Relaxed structures from a DFT study of Ir on Cu's site at the 1/2⟨110⟩ edge dislocation in Cu (Fm-3m)

They can include metastable forms and reference structures, such as a clean host or a free molecule. Learned potentials proposed many of the starting structures, and made any amorphous part.

The defect in the perfect supercell (Cu287Ir), relaxed in PBEsol with the first 48 atoms held:
288
Lattice="20.1574 0 0 10.0787 18.5157 0 0 0 8.7284" pbc="T T T"
Cu 5.039 6.172 0
Cu 7.559 6.172 0
Cu 10.079 6.172 0
Cu 12.598 6.172 0
Cu 8.819 2.057 0.727
Cu 16.378 8.229 0.727
Cu 18.898 8.229 0.727
Cu 21.417 8.229 0.727
Cu 18.898 14.401 0.727
Cu 7.559 4.115 1.455
Cu 10.079 4.115 1.455
Cu 17.638 10.287 1.455
Cu 20.157 10.287 1.455
Cu 8.819 0 2.182
Cu 6.299 6.172 2.182
Cu 8.819 6.172 2.182
Cu 11.339 6.172 2.182
Cu 18.898 12.344 2.182
Cu 15.118 8.229 2.91
Cu 17.638 8.229 2.91
Cu 20.157 8.229 2.91
Cu 22.677 8.229 2.91
Cu 8.819 4.115 3.637
Cu 18.898 10.287 3.637
Cu 5.039 6.172 4.364
Cu 7.559 6.172 4.364
Cu 10.079 6.172 4.364
Cu 12.598 6.172 4.364
Cu 8.819 2.057 5.092
Cu 16.378 8.229 5.092
Cu 18.898 8.229 5.092
Cu 21.417 8.229 5.092
Cu 18.898 14.401 5.092
Cu 7.559 4.115 5.819
Cu 10.079 4.115 5.819
Cu 17.638 10.287 5.819
Cu 20.157 10.287 5.819
Cu 8.819 0 6.546
Cu 6.299 6.172 6.546
Cu 8.819 6.172 6.546
Cu 11.339 6.172 6.546
Cu 18.898 12.344 6.546
Cu 15.118 8.229 7.274
Cu 17.638 8.229 7.274
Cu 20.157 8.229 7.274
Cu 22.677 8.229 7.274
Cu 8.819 4.115 8.001
Cu 18.898 10.287 8.001
Cu 0.018 0.028 0.007
Cu 2.53 0.005 0.001
Cu 5.045 0.002 0.002
Cu 7.561 0 0
Cu 10.077 0.001 0
Cu 12.594 0.001 0.003
Cu 15.108 0.004 0.002
Cu 17.622 0.029 0.007
Cu 15.118 6.173 0
Cu 17.637 6.175 -0.001
Cu 20.158 6.175 -0.001
Cu 22.677 6.173 -0.001
Cu 7.558 12.334 0.004
Cu 10.081 12.332 0.005
Cu 12.6 12.343 0
Cu 15.12 12.344 0
Cu 17.639 12.344 -0.001
Cu 20.158 12.343 -0.001
Cu 22.677 12.343 -0.001
Cu 1.266 2.066 0.728
Cu 3.784 2.06 0.73
Cu 6.301 2.058 0.729
Cu 11.336 2.058 0.728
Cu 13.853 2.06 0.729
Cu 16.372 2.065 0.729
Cu 18.898 2.071 0.726
Cu 6.298 8.227 0.728
Cu 8.819 8.226 0.73
Cu 11.339 8.228 0.729
Cu 13.859 8.229 0.728
Cu 23.936 8.229 0.728
Cu 8.82 14.376 0.747
Cu 11.347 14.398 0.732
Cu 13.863 14.402 0.725
Cu 16.38 14.402 0.726
Cu 21.417 14.401 0.727
Cu 23.935 14.401 0.725
Cu 26.451 14.397 0.733
Cu 2.523 4.12 1.456
Cu 5.04 4.116 1.455
Cu 12.597 4.115 1.456
Cu 15.115 4.118 1.456
Cu 17.637 4.12 1.453
Cu 20.159 4.121 1.454
Cu 7.559 10.282 1.458
Cu 10.08 10.281 1.458
Cu 12.6 10.286 1.455
Cu 15.119 10.287 1.455
Cu 22.677 10.287 1.455
Cu 25.196 10.286 1.455
Cu 10.098 16.46 1.48
Cu 12.611 16.46 1.457
Cu 15.125 16.459 1.456
Cu 17.64 16.459 1.455
Cu 20.156 16.458 1.455
Cu 22.671 16.459 1.456
Cu 25.185 16.459 1.457
Cu 27.699 16.459 1.481
Cu 1.269 0.007 2.185
Cu 3.785 0.003 2.185
Cu 6.302 0.002 2.183
Cu 11.336 0.001 2.183
Cu 13.853 0.001 2.186
Cu 16.368 0.006 2.186
Cu 18.897 0.008 2.182
Cu 3.781 6.174 2.183
Cu 13.857 6.173 2.183
Cu 16.378 6.173 2.182
Cu 18.898 6.175 2.18
Cu 21.418 6.174 2.182
Cu 8.819 12.336 2.189
Cu 11.34 12.343 2.183
Cu 13.861 12.345 2.181
Cu 16.38 12.344 2.181
Cu 21.416 12.343 2.181
Cu 23.936 12.343 2.181
Cu 26.457 12.342 2.184
Cu 2.524 2.061 2.911
Cu 5.042 2.06 2.912
Cu 7.56 2.058 2.91
Cu 10.078 2.058 2.91
Cu 12.595 2.058 2.912
Cu 15.113 2.06 2.911
Cu 17.635 2.061 2.905
Cu 20.159 2.061 2.905
Cu 5.04 8.23 2.911
Cu 7.559 8.227 2.911
Cu 10.079 8.227 2.911
Cu 12.598 8.23 2.911
Cu 10.083 14.397 2.918
Cu 12.603 14.402 2.908
Cu 15.122 14.401 2.908
Cu 17.639 14.401 2.909
Cu 20.157 14.401 2.909
Cu 22.675 14.4 2.908
Cu 25.194 14.4 2.908
Cu 27.714 14.397 2.92
Cu 3.78 4.116 3.638
Cu 6.3 4.116 3.638
Cu 11.338 4.116 3.637
Cu 13.857 4.115 3.638
Cu 16.378 4.114 3.636
Cu 18.897 4.119 3.633
Cu 21.417 4.115 3.635
Cu 6.3 10.286 3.639
Cu 8.819 10.282 3.641
Cu 11.339 10.287 3.638
Cu 13.86 10.286 3.636
Cu 16.379 10.285 3.637
Cu 21.416 10.285 3.636
Cu 23.936 10.285 3.636
Cu 11.348 16.459 3.637
Cu 13.866 16.459 3.637
Cu 16.382 16.458 3.637
Cu 18.898 16.458 3.637
Cu 21.413 16.459 3.636
Cu 23.929 16.458 3.638
Cu 26.447 16.458 3.637
Cu 28.976 16.458 3.637
Cu 0.002 0.004 4.355
Cu 2.523 0.001 4.366
Cu 5.042 0.001 4.366
Cu 7.559 0 4.365
Cu 10.078 0 4.365
Cu 12.595 0 4.366
Cu 15.113 -0.001 4.366
Cu 17.633 0.004 4.356
Cu 15.118 6.171 4.363
Cu 17.637 6.174 4.362
Cu 20.158 6.173 4.363
Cu 22.676 6.171 4.363
Cu 7.558 12.34 4.37
Cu 10.081 12.34 4.37
Cu 12.603 12.341 4.363
Cu 15.121 12.343 4.363
Cu 17.639 12.343 4.364
Cu 20.157 12.343 4.363
Cu 22.674 12.341 4.362
Cu 25.193 12.34 4.363
Cu 1.26 2.059 5.09
Cu 3.78 2.058 5.093
Cu 6.3 2.058 5.093
Cu 11.337 2.058 5.093
Cu 13.856 2.057 5.093
Cu 16.376 2.058 5.091
Cu 18.897 2.065 5.085
Cu 6.298 8.227 5.092
Cu 8.819 8.226 5.093
Cu 11.339 8.228 5.091
Cu 13.859 8.228 5.091
Cu 23.935 8.227 5.091
Cu 8.82 14.393 5.092
Cu 11.348 14.395 5.089
Cu 13.864 14.4 5.089
Cu 16.381 14.4 5.091
Cu 21.415 14.4 5.09
Cu 23.931 14.398 5.089
Cu 26.448 14.394 5.09
Cu 2.52 4.115 5.819
Cu 5.039 4.114 5.819
Cu 12.598 4.114 5.819
Cu 15.116 4.115 5.819
Cu 17.636 4.12 5.816
Cu 20.158 4.119 5.816
Cu 7.558 10.28 5.82
Cu 10.08 10.281 5.821
Cu 12.602 10.283 5.818
Cu 15.12 10.286 5.818
Cu 22.676 10.285 5.819
Cu 25.194 10.281 5.818
Cu 10.095 16.457 5.793
Cu 12.61 16.458 5.817
Cu 15.124 16.458 5.818
Cu 17.639 16.459 5.819
Cu 20.156 16.458 5.819
Cu 22.671 16.457 5.818
Cu 25.184 16.456 5.817
Cu 27.697 16.456 5.795
Cu 1.266 0.004 6.541
Cu 3.782 0 6.549
Cu 6.3 0 6.547
Cu 11.337 0 6.548
Cu 13.854 -0.001 6.549
Cu 16.369 0.004 6.543
Cu 18.897 0.025 6.527
Cu 3.78 6.172 6.546
Cu 13.857 6.172 6.546
Cu 16.377 6.173 6.545
Cu 18.898 6.174 6.544
Cu 21.418 6.173 6.546
Cu 8.819 12.33 6.548
Cu 11.344 12.336 6.546
Cu 13.864 12.341 6.545
Cu 16.38 12.343 6.546
Cu 21.416 12.343 6.545
Cu 23.933 12.341 6.544
Cu 26.451 12.335 6.546
Cu 2.519 2.059 7.275
Cu 5.04 2.058 7.275
Cu 7.559 2.058 7.274
Cu 10.077 2.058 7.274
Cu 12.596 2.057 7.274
Cu 15.116 2.058 7.274
Cu 17.635 2.068 7.269
Cu 20.159 2.067 7.27
Cu 5.039 8.228 7.275
Cu 7.559 8.226 7.274
Cu 10.079 8.226 7.274
Cu 12.599 8.228 7.274
Cu 10.095 14.372 7.267
Cu 12.609 14.396 7.272
Cu 15.123 14.4 7.271
Cu 17.639 14.401 7.273
Cu 20.156 14.401 7.273
Cu 22.672 14.399 7.272
Cu 25.186 14.396 7.273
Cu 27.698 14.373 7.267
Cu 3.779 4.115 8.001
Cu 6.299 4.116 8.001
Cu 11.338 4.115 8.001
Cu 13.857 4.114 8.002
Cu 16.377 4.118 8
Cu 18.898 4.123 7.999
Cu 21.418 4.119 8
Cu 6.299 10.282 8.003
Cu 8.819 10.278 8.004
Cu 11.34 10.283 8.002
Cu 13.859 10.287 8.001
Cu 16.379 10.286 8.001
Cu 21.417 10.285 8.001
Cu 23.937 10.286 8.001
Cu 11.373 16.458 8.001
Cu 13.87 16.459 8.001
Cu 16.383 16.459 8.001
Cu 18.898 16.459 8.001
Cu 21.413 16.458 8.001
Cu 23.925 16.458 8.002
Cu 26.422 16.459 8.002
Ir 28.976 16.459 8.001
Cu 25.197 12.342 8.727
